Relaxed structures: Fm-3m Cu(100) on I41/amd BaCu2O2(001)

5 cells of Cu(100) on 1 of BaCu2O2(001), with [031] along [100]; the film is strained by +0.9% and +0.9% in the plane and −1.2% along its normal. The learned potential PET-MAD placed the film on the substrate, for up to three pairs of terminations. DFT then relaxed up to 6 Å on each side of the interface, with the rest of the substrate held and the rest of the film rigid, and the same atoms of each slab alone.

The strained slab of Fm-3m Cu(100) alone (Cu35), relaxed in r2SCAN+rVV10:
35
Lattice="5.6927 0 0 0 5.6927 0 0 0 24" pbc="T T F"
Cu 0.37 0.766 6.783
Cu 2.648 1.905 6.784
Cu 4.924 3.044 6.784
Cu 1.508 4.182 6.784
Cu 3.785 5.32 6.784
Cu 2.078 0.197 8.488
Cu 4.355 1.335 8.488
Cu 0.94 2.474 8.488
Cu 3.217 3.612 8.488
Cu 5.494 4.751 8.489
Cu 0.371 0.766 10.247
Cu 2.648 1.905 10.247
Cu 4.925 3.043 10.247
Cu 1.509 4.182 10.247
Cu 3.786 5.321 10.247
Cu 2.079 0.197 12.001
Cu 4.356 1.335 12.001
Cu 0.94 2.474 12.001
Cu 3.217 3.612 12.001
Cu 5.494 4.751 12.001
Cu 0.371 0.767 13.731
Cu 2.648 1.906 13.731
Cu 4.925 3.044 13.731
Cu 1.51 4.183 13.731
Cu 3.787 5.321 13.731
Cu 2.077 0.196 15.49
Cu 4.354 1.335 15.49
Cu 0.938 2.473 15.49
Cu 3.215 3.612 15.49
Cu 5.492 4.75 15.49
Cu 0.368 0.766 17.186
Cu 2.645 1.904 17.186
Cu 4.922 3.043 17.186
Cu 1.507 4.181 17.186
Cu 3.784 5.32 17.186
